Relaxed crystal structures

ZnAs2O4 (P21/c), relaxed in r2SCAN:
{"group": "P2_1/c", "cell": {"a": 5.036, "b": 4.571, "c": 17.873, "beta": 89.46}, "sites": [["Zn", "4e", 0.2487, 0.0649, 0.2484], ["As", "4e", 0.4668, 0.2944, 0.4035], ["As", "4e", 0.031, 0.7921, 0.4048], ["O", "4e", 0.4986, 0.313, 0.3055], ["O", "4e", 0.996, 0.8193, 0.3067], ["O", "4e", 0.124, 0.4125, 0.4107], ["O", "4e", 0.3727, 0.9146, 0.4079]]}

Zn2P2O7 (C2/c), relaxed in r2SCAN:
{"group": "C2/c", "cell": {"a": 6.778, "b": 8.258, "c": 9.124, "beta": 107.18}, "sites": [["Zn", "8f", 0.9722, 0.3136, 0.5164], ["P", "8f", 0.2032, 0.0046, 0.2052], ["O", "4e", 0, 0.0509, 0.25], ["O", "8f", 0.375, 0.9905, 0.3576], ["O", "8f", 0.2391, 0.153, 0.1162], ["O", "8f", 0.1739, 0.8519, 0.1113]]}

Zn(IO3)2 (P21), relaxed in PBE0:
{"group": "P2_1", "cell": {"a": 10.881, "b": 5.361, "c": 5.507, "beta": 120.78}, "sites": [["Zn", "2a", 0.7538, 0.088, 0.0254], ["I", "2a", 0.1015, -0.0132, 0.3256], ["I", "2a", 0.5637, 0.0199, 0.3294], ["O", "2a", 0.9347, 0.8826, 0.2858], ["O", "2a", 0.4165, 0.8165, 0.2581], ["O", "2a", 0.6926, 0.8799, 0.663], ["O", "2a", 0.225, 0.7995, 0.6255], ["O", "2a", 0.6208, 0.8682, 0.1103], ["O", "2a", 0.0988, 0.8067, 0.0458]]}
